Relaxed structures: I4/mmm SrGa4(112) on Fm-3m TaN(100)

1 cell of SrGa4(112) on 4 of TaN(100), with [1-10] along [011]; the film is strained by +0.7% and −0.4% in the plane and +0.0% along its normal. The learned potential PET-MAD placed the film on the substrate, for up to three pairs of terminations. DFT then relaxed up to 6 Å on each side of the interface, with the rest of the substrate held and the rest of the film rigid, and the same atoms of each slab alone.

The interface (20 Ga, 24 N, 5 Sr and 24 Ta atoms), relaxed in r2SCAN+rVV10:
73
Lattice="6.2063 0 0 0 6.2063 0 0 0 38.4" pbc="T T F"
N 2.826 3.003 6.558
N 5.929 3.003 6.558
N 2.826 6.106 6.558
N 5.929 6.106 6.558
Ta 1.272 1.448 6.919
Ta 4.376 1.448 6.919
Ta 1.272 4.551 6.919
Ta 4.376 4.551 6.919
Ta 2.865 3.025 8.844
Ta 5.969 3.025 8.844
Ta 2.865 6.128 8.844
Ta 5.969 6.128 8.844
N 1.314 1.476 9.095
N 4.418 1.476 9.095
N 1.314 4.58 9.095
N 4.418 4.58 9.095
N 2.802 3.011 11.099
N 5.905 3.011 11.099
N 2.802 6.114 11.099
N 5.905 6.114 11.099
Ta 1.259 1.462 11.31
Ta 4.362 1.462 11.31
Ta 1.259 4.565 11.31
Ta 4.362 4.565 11.31
Ta 2.837 0.077 13.33
Ta 2.813 2.854 13.333
Ta 5.979 3.197 13.323
Ta 5.963 5.956 13.326
N 4.572 1.488 13.427
N 4.226 4.554 13.447
N 1.12 1.462 13.515
N 1.458 4.574 13.553
N 5.853 3.074 15.548
Ta 4.4 1.349 15.571
N 2.917 2.978 15.553
Ta 4.363 4.685 15.619
N 6.042 6.066 15.569
N 2.722 6.174 15.551
Ta 1.215 1.545 15.737
Ta 1.352 4.522 15.801
N 4.375 1.564 17.653
N 4.404 4.488 17.708
Ta 5.943 0.02 17.769
Ta 2.716 3.016 17.79
Ta 6.062 2.987 17.787
Ta 2.872 6.122 17.753
N 1.346 1.398 17.968
N 1.251 4.655 18.097
Ga 4.36 6.123 20.148
Ga 2.881 1.986 20.512
Ga 5.888 1.953 20.488
Sr 1.274 4.909 20.708
Ga 4.394 3.973 21.331
Ga 1.277 1.482 22.567
Ga 2.8 3.472 23.334
Ga 5.972 3.478 23.342
Sr 4.386 0.429 23.352
Ga 1.284 5.545 23.938
Ga 4.388 3.067 25.377
Sr 1.278 1.983 26.009
Ga 2.835 5.082 26.006
Ga 5.929 5.087 26.013
Ga 4.373 0.895 26.641
Ga 1.286 4.735 28.115
Sr 4.384 3.579 28.619
Ga 2.913 0.49 28.793
Ga 5.855 0.484 28.784
Ga 1.275 2.462 29.222
Ga 4.396 6.192 31.069
Ga 2.636 1.899 31.438
Ga 6.154 1.894 31.457
Sr 1.289 4.987 31.466
Ga 4.397 3.684 31.848

The strained slab of I4/mmm SrGa4(112) alone (20 Ga and 5 Sr atoms), relaxed in r2SCAN+rVV10:
25
Lattice="6.2063 0 0 0 6.2063 0 0 0 25.6" pbc="T T F"
Ga 4.408 0.562 6.95
Ga 2.667 2.374 7.346
Ga 6.149 2.375 7.35
Sr 1.305 5.489 7.341
Ga 4.407 4.303 7.69
Ga 1.309 1.796 9.566
Ga 2.929 3.792 9.991
Ga 5.892 3.79 9.985
Sr 4.41 0.668 10.193
Ga 1.304 5.74 10.672
Ga 4.418 3.346 12.17
Sr 1.308 2.261 12.802
Ga 2.865 5.361 12.8
Ga 5.959 5.365 12.806
Ga 4.403 1.174 13.434
Ga 1.316 5.013 14.908
Sr 4.414 3.857 15.412
Ga 2.943 0.768 15.586
Ga 5.884 0.763 15.577
Ga 1.305 2.74 16.015
Ga 4.426 0.264 17.862
Ga 2.666 2.178 18.231
Ga 6.184 2.173 18.25
Sr 1.319 5.266 18.259
Ga 4.426 3.963 18.641
